Relaxed surfaces of NiZnSb2Li2 (Pna21)

Miller indices refer to the conventional cell with roughly a = 7.4 Å, b = 8.6 Å, c = 6.9 Å. A slab's termination, or an adsorbate's site, needn't be the most stable one. Unless it was free, the lattice is the bulk crystal's, which may come from another functional.

A (001) slab (32 Li, 16 Ni, 32 Sb and 16 Zn atoms), relaxed in RPBE with the first 48 atoms held:
96
Lattice="11.6841 0 0 -1.7645 11.5501 0 0 0 27.0191" pbc="T T F"
Li 2.065 0.723 10.623
Li 6.245 2.151 10.623
Li 10.378 3.565 10.601
Li 2.839 5.022 10.601
Li 7.025 6.498 10.623
Li -0.479 7.926 10.623
Li 3.653 9.34 10.601
Li 7.799 10.797 10.601
Sb 11.286 1.073 12.075
Sb 0.239 5.544 12.075
Sb 4.562 6.848 12.075
Sb 5.199 11.319 12.075
Sb 3.859 2.641 12.303
Sb 7.87 4.214 12.303
Sb 8.819 8.416 12.303
Sb 1.146 9.989 12.303
Zn 8.753 1.679 12.937
Zn 1.22 3.131 12.937
Zn 2.028 7.454 12.937
Zn 6.18 8.906 12.937
Ni 4.602 0.265 12.958
Ni 5.409 4.589 12.958
Ni 9.562 6.04 12.958
Ni -1.316 10.365 12.958
Li 2.121 0.753 14.062
Li 6.266 2.21 14.062
Li 10.399 3.624 14.084
Li 2.895 5.052 14.084
Li 7.081 6.528 14.062
Li -0.458 7.985 14.062
Li 3.675 9.399 14.084
Li 7.854 10.827 14.084
Sb 4.721 0.231 15.536
Sb 5.358 4.702 15.536
Sb 9.681 6.006 15.536
Sb -1.367 10.477 15.536
Sb 8.774 1.561 15.764
Sb 1.1 3.134 15.764
Sb 2.05 7.336 15.764
Sb 6.06 8.909 15.764
Ni 11.235 1.186 16.418
Zn 3.74 2.644 16.398
Zn 7.891 4.096 16.398
Ni 0.358 5.51 16.418
Ni 4.511 6.961 16.418
Zn 8.699 8.419 16.398
Zn 1.167 9.871 16.398
Ni 5.317 11.285 16.418
Li 2.066 0.841 7.645
Li 6.361 2.169 7.645
Li 7.026 6.616 7.645
Li -0.363 7.944 7.645
Li 10.425 3.451 7.676
Li 2.719 5.051 7.676
Li 3.7 9.226 7.676
Li 7.679 10.826 7.676
Sb 4.663 0.188 8.473
Sb 5.324 4.638 8.473
Sb 9.623 5.963 8.473
Sb -1.4 10.413 8.473
Sb 8.767 1.594 8.945
Sb 1.134 3.132 8.945
Sb 2.042 7.369 8.945
Sb 6.093 8.907 8.945
Ni 11.25 1.164 9.415
Zn 3.793 2.607 9.446
Zn 7.846 4.143 9.446
Ni 0.334 5.522 9.415
Ni 4.526 6.94 9.415
Zn 8.753 8.382 9.446
Zn 1.122 9.918 9.446
Ni 5.294 11.297 9.415
Li 2.001 0.808 17.445
Li 6.339 2.1 17.445
Li 6.961 6.583 17.445
Li -0.386 7.875 17.445
Li 10.386 3.478 17.503
Li 2.752 5.017 17.503
Li 3.662 9.253 17.503
Li 7.711 10.792 17.503
Ni 4.507 0.194 18.122
Ni 5.353 4.485 18.122
Ni 9.467 5.969 18.122
Ni -1.371 10.26 18.122
Sb 11.25 0.942 19.043
Sb 0.114 5.488 19.043
Sb 4.525 6.717 19.043
Sb 5.074 11.263 19.043
Zn 8.646 1.759 19.167
Sb 3.994 2.546 19.211
Zn 1.316 3.037 19.167
Sb 7.756 4.333 19.211
Zn 1.921 7.534 19.167
Sb 8.954 8.321 19.211
Zn 6.276 8.812 19.167
Sb 1.032 10.108 19.211

A (001) slab with H added as an adsorbate (1 H, 32 Li, 16 Ni, 32 Sb and 16 Zn atoms), relaxed in RPBE with the first 72 atoms held:
97
Lattice="11.6841 0 0 -1.7645 11.5501 0 0 0 27.0191" pbc="T T F"
Zn 8.646 1.759 6.602
Sb 3.994 2.546 6.558
Zn 1.316 3.037 6.602
Sb 7.756 4.333 6.558
Zn 1.921 7.534 6.602
Sb 8.954 8.321 6.558
Zn 6.276 8.812 6.602
Sb 1.032 10.108 6.558
Sb 11.25 0.942 6.727
Sb 0.114 5.488 6.727
Sb 4.525 6.717 6.727
Sb 5.074 11.263 6.727
Ni 4.507 0.194 7.647
Ni 5.353 4.485 7.647
Ni 9.467 5.969 7.647
Ni -1.371 10.26 7.647
Li 2.001 0.808 8.325
Li 6.339 2.1 8.325
Li 10.386 3.478 8.266
Li 2.752 5.017 8.266
Li 6.961 6.583 8.325
Li -0.386 7.875 8.325
Li 3.662 9.253 8.266
Li 7.711 10.792 8.266
Ni 11.235 1.186 9.351
Zn 3.74 2.644 9.371
Zn 7.891 4.096 9.371
Ni 0.358 5.51 9.351
Ni 4.511 6.961 9.351
Zn 8.699 8.419 9.371
Zn 1.167 9.871 9.371
Ni 5.317 11.285 9.351
Sb 8.774 1.561 10.005
Sb 1.1 3.134 10.005
Sb 2.05 7.336 10.005
Sb 6.06 8.909 10.005
Sb 4.721 0.231 10.233
Sb 5.358 4.702 10.233
Sb 9.681 6.006 10.233
Sb -1.367 10.477 10.233
Li 2.121 0.753 11.708
Li 6.266 2.21 11.708
Li 10.399 3.624 11.685
Li 2.895 5.052 11.685
Li 7.081 6.528 11.708
Li -0.458 7.985 11.708
Li 3.675 9.399 11.685
Li 7.854 10.827 11.685
Ni 4.602 0.265 12.812
Zn 8.753 1.679 12.832
Zn 1.22 3.131 12.832
Ni 5.409 4.589 12.812
Ni 9.562 6.04 12.812
Zn 2.028 7.454 12.832
Zn 6.18 8.906 12.832
Ni -1.316 10.365 12.812
Sb 3.859 2.641 13.466
Sb 7.87 4.214 13.466
Sb 8.819 8.416 13.466
Sb 1.146 9.989 13.466
Sb 11.286 1.073 13.694
Sb 0.239 5.544 13.694
Sb 4.562 6.848 13.694
Sb 5.199 11.319 13.694
Li 2.065 0.723 15.146
Li 6.245 2.151 15.146
Li 7.025 6.498 15.146
Li -0.479 7.926 15.146
Li 10.378 3.565 15.168
Li 2.839 5.022 15.168
Li 3.653 9.34 15.168
Li 7.799 10.797 15.168
Ni 11.226 1.136 16.335
Zn 3.808 2.603 16.329
Zn 7.811 4.128 16.308
Ni 4.537 6.935 16.342
Zn 8.748 8.383 16.309
Zn 1.099 9.945 16.316
Ni 5.292 11.296 16.356
Ni 0.358 5.518 16.537
Sb 1.147 3.041 16.783
Sb 2.09 7.437 16.757
Sb 6.092 8.912 16.82
Sb 8.755 1.599 16.854
Sb 4.664 0.18 17.298
Sb 5.295 4.634 17.328
Sb 9.53 5.965 17.3
Sb -1.406 10.389 17.316
H 0.559 5.523 18.035
Li 6.351 2.174 18.14
Li 10.458 3.483 18.08
Li 2.626 5.074 18.058
Li -0.343 7.864 18.1
Li 3.719 9.225 18.135
Li 7.676 10.826 18.097
Li 2.063 0.817 18.17
Li 6.972 6.628 18.162

A (001) slab with H added as an adsorbate (1 H, 32 Li, 16 Ni, 32 Sb and 16 Zn atoms), relaxed in RPBE with the first 72 atoms held:
97
Lattice="11.6841 0 0 -1.7645 11.5501 0 0 0 27.0191" pbc="T T F"
Zn 8.646 1.759 6.602
Sb 3.994 2.546 6.558
Zn 1.316 3.037 6.602
Sb 7.756 4.333 6.558
Zn 1.921 7.534 6.602
Sb 8.954 8.321 6.558
Zn 6.276 8.812 6.602
Sb 1.032 10.108 6.558
Sb 11.25 0.942 6.727
Sb 0.114 5.488 6.727
Sb 4.525 6.717 6.727
Sb 5.074 11.263 6.727
Ni 4.507 0.194 7.647
Ni 5.353 4.485 7.647
Ni 9.467 5.969 7.647
Ni -1.371 10.26 7.647
Li 2.001 0.808 8.325
Li 6.339 2.1 8.325
Li 10.386 3.478 8.266
Li 2.752 5.017 8.266
Li 6.961 6.583 8.325
Li -0.386 7.875 8.325
Li 3.662 9.253 8.266
Li 7.711 10.792 8.266
Ni 11.235 1.186 9.351
Zn 3.74 2.644 9.371
Zn 7.891 4.096 9.371
Ni 0.358 5.51 9.351
Ni 4.511 6.961 9.351
Zn 8.699 8.419 9.371
Zn 1.167 9.871 9.371
Ni 5.317 11.285 9.351
Sb 8.774 1.561 10.005
Sb 1.1 3.134 10.005
Sb 2.05 7.336 10.005
Sb 6.06 8.909 10.005
Sb 4.721 0.231 10.233
Sb 5.358 4.702 10.233
Sb 9.681 6.006 10.233
Sb -1.367 10.477 10.233
Li 2.121 0.753 11.708
Li 6.266 2.21 11.708
Li 10.399 3.624 11.685
Li 2.895 5.052 11.685
Li 7.081 6.528 11.708
Li -0.458 7.985 11.708
Li 3.675 9.399 11.685
Li 7.854 10.827 11.685
Ni 4.602 0.265 12.812
Zn 8.753 1.679 12.832
Zn 1.22 3.131 12.832
Ni 5.409 4.589 12.812
Ni 9.562 6.04 12.812
Zn 2.028 7.454 12.832
Zn 6.18 8.906 12.832
Ni -1.316 10.365 12.812
Sb 3.859 2.641 13.466
Sb 7.87 4.214 13.466
Sb 8.819 8.416 13.466
Sb 1.146 9.989 13.466
Sb 11.286 1.073 13.694
Sb 0.239 5.544 13.694
Sb 4.562 6.848 13.694
Sb 5.199 11.319 13.694
Li 2.065 0.723 15.146
Li 6.245 2.151 15.146
Li 7.025 6.498 15.146
Li -0.479 7.926 15.146
Li 10.378 3.565 15.168
Li 2.839 5.022 15.168
Li 3.653 9.34 15.168
Li 7.799 10.797 15.168
Ni 11.236 1.18 16.257
Zn 3.775 2.62 16.336
Zn 7.86 4.102 16.333
Ni 0.354 5.555 16.334
Ni 4.539 6.961 16.344
Zn 1.114 9.934 16.349
Ni 5.253 11.282 16.323
Zn 8.775 8.346 16.383
Sb 8.773 1.534 16.848
Sb 1.106 3.138 16.756
Sb 2.054 7.386 16.844
Sb 6.115 8.939 16.783
Sb -1.412 10.46 17.235
Sb 4.636 0.216 17.258
Sb 5.33 4.648 17.29
Sb 9.662 5.864 17.334
Li 6.364 2.157 18.134
Li 2.71 5.03 18.081
Li 7.055 6.617 18.102
Li -0.405 7.96 18.093
Li 3.719 9.279 18.076
Li 10.617 3.054 18.574
Li 1.067 1.198 18.804
Li 10.246 0.342 18.905
H 11.214 1.655 19.73

A (001) slab with H added as an adsorbate (1 H, 32 Li, 16 Ni, 32 Sb and 16 Zn atoms), relaxed in RPBE with the first 72 atoms held:
97
Lattice="11.6841 0 0 -1.7645 11.5501 0 0 0 27.0191" pbc="T T F"
Zn 8.646 1.759 6.602
Sb 3.994 2.546 6.558
Zn 1.316 3.037 6.602
Sb 7.756 4.333 6.558
Zn 1.921 7.534 6.602
Sb 8.954 8.321 6.558
Zn 6.276 8.812 6.602
Sb 1.032 10.108 6.558
Sb 11.25 0.942 6.727
Sb 0.114 5.488 6.727
Sb 4.525 6.717 6.727
Sb 5.074 11.263 6.727
Ni 4.507 0.194 7.647
Ni 5.353 4.485 7.647
Ni 9.467 5.969 7.647
Ni -1.371 10.26 7.647
Li 2.001 0.808 8.325
Li 6.339 2.1 8.325
Li 10.386 3.478 8.266
Li 2.752 5.017 8.266
Li 6.961 6.583 8.325
Li -0.386 7.875 8.325
Li 3.662 9.253 8.266
Li 7.711 10.792 8.266
Ni 11.235 1.186 9.351
Zn 3.74 2.644 9.371
Zn 7.891 4.096 9.371
Ni 0.358 5.51 9.351
Ni 4.511 6.961 9.351
Zn 8.699 8.419 9.371
Zn 1.167 9.871 9.371
Ni 5.317 11.285 9.351
Sb 8.774 1.561 10.005
Sb 1.1 3.134 10.005
Sb 2.05 7.336 10.005
Sb 6.06 8.909 10.005
Sb 4.721 0.231 10.233
Sb 5.358 4.702 10.233
Sb 9.681 6.006 10.233
Sb -1.367 10.477 10.233
Li 2.121 0.753 11.708
Li 6.266 2.21 11.708
Li 10.399 3.624 11.685
Li 2.895 5.052 11.685
Li 7.081 6.528 11.708
Li -0.458 7.985 11.708
Li 3.675 9.399 11.685
Li 7.854 10.827 11.685
Ni 4.602 0.265 12.812
Zn 8.753 1.679 12.832
Zn 1.22 3.131 12.832
Ni 5.409 4.589 12.812
Ni 9.562 6.04 12.812
Zn 2.028 7.454 12.832
Zn 6.18 8.906 12.832
Ni -1.316 10.365 12.812
Sb 3.859 2.641 13.466
Sb 7.87 4.214 13.466
Sb 8.819 8.416 13.466
Sb 1.146 9.989 13.466
Sb 11.286 1.073 13.694
Sb 0.239 5.544 13.694
Sb 4.562 6.848 13.694
Sb 5.199 11.319 13.694
Li 2.065 0.723 15.146
Li 6.245 2.151 15.146
Li 7.025 6.498 15.146
Li -0.479 7.926 15.146
Li 10.378 3.565 15.168
Li 2.839 5.022 15.168
Li 3.653 9.34 15.168
Li 7.799 10.797 15.168
Zn 3.802 2.625 16.334
Zn 7.859 4.132 16.331
Zn 8.798 8.375 16.277
Zn 1.112 9.922 16.329
Ni 11.252 1.168 16.357
Ni 0.329 5.519 16.359
Ni 4.505 6.932 16.364
Ni 5.289 11.306 16.372
Sb 1.134 3.132 16.821
Sb 2.035 7.361 16.809
Sb 6.102 8.895 16.814
Sb 8.776 1.575 16.861
Sb 4.664 0.195 17.296
Sb 5.346 4.657 17.315
Sb 9.616 5.968 17.307
Sb -1.406 10.407 17.314
Li 2.065 0.839 18.119
Li 6.364 2.179 18.131
Li 10.43 3.459 18.09
Li 2.732 5.05 18.081
Li -0.365 7.943 18.13
Li 3.617 9.235 18.062
Li 7.055 6.639 18.218
Li 7.686 10.803 18.157
H 6.531 8.783 18.621

A (001) slab (32 Li, 16 Ni, 32 Sb and 16 Zn atoms), relaxed in RPBE with the first 72 atoms held:
96
Lattice="11.6841 0 0 -1.7645 11.5501 0 0 0 27.0191" pbc="T T F"
Zn 8.646 1.759 6.602
Sb 3.994 2.546 6.558
Zn 1.316 3.037 6.602
Sb 7.756 4.333 6.558
Zn 1.921 7.534 6.602
Sb 8.954 8.321 6.558
Zn 6.276 8.812 6.602
Sb 1.032 10.108 6.558
Sb 11.25 0.942 6.727
Sb 0.114 5.488 6.727
Sb 4.525 6.717 6.727
Sb 5.074 11.263 6.727
Ni 4.507 0.194 7.647
Ni 5.353 4.485 7.647
Ni 9.467 5.969 7.647
Ni -1.371 10.26 7.647
Li 2.001 0.808 8.325
Li 6.339 2.1 8.325
Li 10.386 3.478 8.266
Li 2.752 5.017 8.266
Li 6.961 6.583 8.325
Li -0.386 7.875 8.325
Li 3.662 9.253 8.266
Li 7.711 10.792 8.266
Ni 11.235 1.186 9.351
Zn 3.74 2.644 9.371
Zn 7.891 4.096 9.371
Ni 0.358 5.51 9.351
Ni 4.511 6.961 9.351
Zn 8.699 8.419 9.371
Zn 1.167 9.871 9.371
Ni 5.317 11.285 9.351
Sb 8.774 1.561 10.005
Sb 1.1 3.134 10.005
Sb 2.05 7.336 10.005
Sb 6.06 8.909 10.005
Sb 4.721 0.231 10.233
Sb 5.358 4.702 10.233
Sb 9.681 6.006 10.233
Sb -1.367 10.477 10.233
Li 2.121 0.753 11.708
Li 6.266 2.21 11.708
Li 10.399 3.624 11.685
Li 2.895 5.052 11.685
Li 7.081 6.528 11.708
Li -0.458 7.985 11.708
Li 3.675 9.399 11.685
Li 7.854 10.827 11.685
Ni 4.602 0.265 12.812
Zn 8.753 1.679 12.832
Zn 1.22 3.131 12.832
Ni 5.409 4.589 12.812
Ni 9.562 6.04 12.812
Zn 2.028 7.454 12.832
Zn 6.18 8.906 12.832
Ni -1.316 10.365 12.812
Sb 3.859 2.641 13.466
Sb 7.87 4.214 13.466
Sb 8.819 8.416 13.466
Sb 1.146 9.989 13.466
Sb 11.286 1.073 13.694
Sb 0.239 5.544 13.694
Sb 4.562 6.848 13.694
Sb 5.199 11.319 13.694
Li 2.065 0.723 15.146
Li 6.245 2.151 15.146
Li 7.025 6.498 15.146
Li -0.479 7.926 15.146
Li 10.378 3.565 15.168
Li 2.839 5.022 15.168
Li 3.653 9.34 15.168
Li 7.799 10.797 15.168
Zn 3.792 2.606 16.324
Zn 7.85 4.142 16.323
Zn 8.753 8.381 16.321
Zn 1.123 9.918 16.325
Ni 11.251 1.167 16.355
Ni 0.339 5.521 16.354
Ni 4.527 6.94 16.354
Ni 5.293 11.296 16.353
Sb 8.766 1.59 16.83
Sb 1.132 3.131 16.828
Sb 2.045 7.368 16.829
Sb 6.093 8.907 16.821
Sb 4.66 0.189 17.301
Sb 5.327 4.637 17.294
Sb 9.626 5.964 17.294
Sb -1.402 10.412 17.292
Li 2.062 0.839 18.128
Li 6.362 2.168 18.127
Li 10.422 3.452 18.096
Li 2.725 5.05 18.096
Li 7.03 6.615 18.122
Li -0.362 7.948 18.126
Li 3.703 9.229 18.094
Li 7.676 10.819 18.095
